Relaxed crystal structures

AlVO4 (R-3), relaxed in r2SCAN:
{"group": "R-3", "cell": {"a": 4.845, "c": 21.498}, "sites": [["Al", "6c", 0, 0, 0.333], ["V", "6c", 0, 0, 0.0791], ["O", "6c", 0, 0, 0.1521], ["O", "18f", 0.3448, -0.0007, 0.0486]]}

Al2V4O13 (C2/m), relaxed in r2SCAN:
{"group": "C2/m", "cell": {"a": 11.705, "b": 3.595, "c": 10.174, "beta": 101.41}, "sites": [["Al", "4i", 0.7177, 0, 0.3921], ["V", "4i", 0.347, 0, 0.9661], ["V", "4i", 0.4136, 0, 0.3527], ["O", "4i", 0.1824, 0, 1.0023], ["O", "4i", 0.8784, 0, 0.3815], ["O", "4i", 0.2466, 0, 0.4093], ["O", "2b", 0.5, 0, 0], ["O", "4i", 0.3857, 0, 0.1906], ["O", "4i", 0.6779, 0, 0.1964], ["O", "4i", 0.5616, 0, 0.4009]]}

Al2V4O13 (C2/m), relaxed in r2SCAN:
{"group": "C2/m", "cell": {"a": 11.639, "b": 3.589, "c": 20.796, "beta": 101.13}, "sites": [["Al", "4i", 0.2509, 0, 0.299], ["Al", "4i", 0.8159, 0, 0.4061], ["V", "4i", 0.8785, 0, 0.0844], ["V", "4i", 0.1873, 0, 0.1237], ["V", "4i", 0.9461, 0, 0.277], ["V", "4i", 0.1175, 0, 0.4218], ["O", "4i", 0.8499, 0, 0.007], ["O", "4i", 0.7137, 0, 0.1043], ["O", "4i", 0.3484, 0, 0.1022], ["O", "4i", 0.0364, 0, 0.0981], ["O", "4i", 0.9243, 0, 0.1981], ["O", "4i", 0.2066, 0, 0.2023], ["O", "4i", 0.4104, 0, 0.291], ["O", "4i", 0.7796, 0, 0.306], ["O", "4i", 0.0946, 0, 0.3038], ["O", "4i", 0.6531, 0, 0.4093], ["O", "4i", 0.2856, 0, 0.3949], ["O", "4i", 0.971, 0, 0.3976], ["O", "4i", 0.1409, 0, 0.5023]]}

Al2V4O13 (C2/m), relaxed in HSE06:
{"group": "C2/m", "cell": {"a": 11.505, "b": 3.582, "c": 21.575, "beta": 100.21}, "sites": [["Al", "4i", 0.2556, 0, 0.3059], ["Al", "4i", 0.8178, 0, 0.4087], ["V", "4i", 0.8855, 0, 0.0932], ["V", "4i", 0.1955, 0, 0.1352], ["V", "4i", 0.9504, 0, 0.282], ["V", "4i", 0.1201, 0, 0.426], ["O", "4i", 0.8591, 0, 0.0204], ["O", "4i", 0.7223, 0, 0.1151], ["O", "4i", 0.3545, 0, 0.1107], ["O", "4i", 0.046, 0, 0.1069], ["O", "4i", 0.932, 0, 0.2073], ["O", "4i", 0.2107, 0, 0.2096], ["O", "4i", 0.4142, 0, 0.2958], ["O", "4i", 0.7848, 0, 0.3122], ["O", "4i", 0.0978, 0, 0.3082], ["O", "4i", 0.6551, 0, 0.4132], ["O", "4i", 0.2871, 0, 0.398], ["O", "4i", 0.9748, 0, 0.4024], ["O", "4i", 0.141, 0, 0.5023]]}

Al2TaV3O13 (C2/m), relaxed in r2SCAN:
{"group": "C2/m", "cell": {"a": 11.835, "b": 3.651, "c": 20.602, "beta": 101.38}, "sites": [["Al", "4i", 0.25, 0, 0.2926], ["Al", "4i", 0.8208, 0, 0.4011], ["V", "4i", 0.8764, 0, 0.0831], ["V", "4i", 0.1833, 0, 0.117], ["V", "4i", 0.9443, 0, 0.2741], ["Ta", "4i", 0.1207, 0, 0.4192], ["O", "4i", 0.8479, 0, 0.0045], ["O", "4i", 0.7127, 0, 0.1005], ["O", "4i", 0.3467, 0, 0.0991], ["O", "4i", 0.0336, 0, 0.0948], ["O", "4i", 0.9233, 0, 0.1941], ["O", "4i", 0.2044, 0, 0.1967], ["O", "4i", 0.4082, 0, 0.2852], ["O", "4i", 0.7772, 0, 0.2991], ["O", "4i", 0.0936, 0, 0.3007], ["O", "4i", 0.6604, 0, 0.4054], ["O", "4i", 0.2865, 0, 0.3889], ["O", "4i", 0.9647, 0, 0.3879], ["O", "4i", 0.1396, 0, 0.5083]]}

Al2V4O13 (P-1), relaxed in r2SCAN:
{"group": "P-1", "cell": {"a": 4.97, "b": 6.52, "c": 7.676, "alpha": 95.76, "beta": 93.11, "gamma": 106.32}, "sites": [["Al", "2i", 0.8292, 0.3077, 0.3833], ["V", "2i", 0.6879, 0.7739, 0.3402], ["V", "2i", 0.2431, 0.2473, 0.0854], ["O", "2i", 0.8506, 0.6056, 0.4447], ["O", "2i", 0.876, 0.0312, 0.3465], ["O", "2i", 0.392, 0.7673, 0.4296], ["O", "2i", 0.6241, 0.6664, 0.1158], ["O", "2i", 0.5046, 0.2284, 0.2224], ["O", "2i", 0.0552, 0.3848, 0.1916], ["O", "1a", 0, 0, 0]]}

Al2V4O13 (C2/m), relaxed in r2SCAN:
{"group": "C2/m", "cell": {"a": 11.629, "b": 3.586, "c": 31.376, "beta": 101.03}, "sites": [["Al", "4i", 0.2845, 0, 0.2679], ["Al", "4i", 0.8493, 0, 0.3388], ["Al", "4i", 0.217, 0, 0.4639], ["V", "4i", 0.1555, 0, 0.0142], ["V", "4i", 0.9126, 0, 0.1252], ["V", "4i", 0.2215, 0, 0.1517], ["V", "4i", 0.9798, 0, 0.2533], ["V", "4i", 0.151, 0, 0.3497], ["V", "4i", 0.9145, 0, 0.4528], ["O", "2a", 0, 0, 0], ["O", "4i", 0.1804, 0, 0.0654], ["O", "4i", 0.6819, 0, 0.0002], ["O", "4i", 0.8861, 0, 0.0739], ["O", "4i", 0.7477, 0, 0.1385], ["O", "4i", 0.3822, 0, 0.1369], ["O", "4i", 0.0704, 0, 0.1352], ["O", "4i", 0.9574, 0, 0.2009], ["O", "4i", 0.2414, 0, 0.2038], ["O", "4i", 0.4442, 0, 0.2627], ["O", "4i", 0.8132, 0, 0.2726], ["O", "4i", 0.1282, 0, 0.2708], ["O", "4i", 0.6866, 0, 0.3413], ["O", "4i", 0.3189, 0, 0.3315], ["O", "4i", 0.0045, 0, 0.3333], ["O", "4i", 0.1734, 0, 0.403], ["O", "4i", 0.3799, 0, 0.4611], ["O", "4i", 0.748, 0, 0.4708], ["O", "4i", 0.0617, 0, 0.4697], ["O", "4i", 0.893, 0, 0.3996]]}
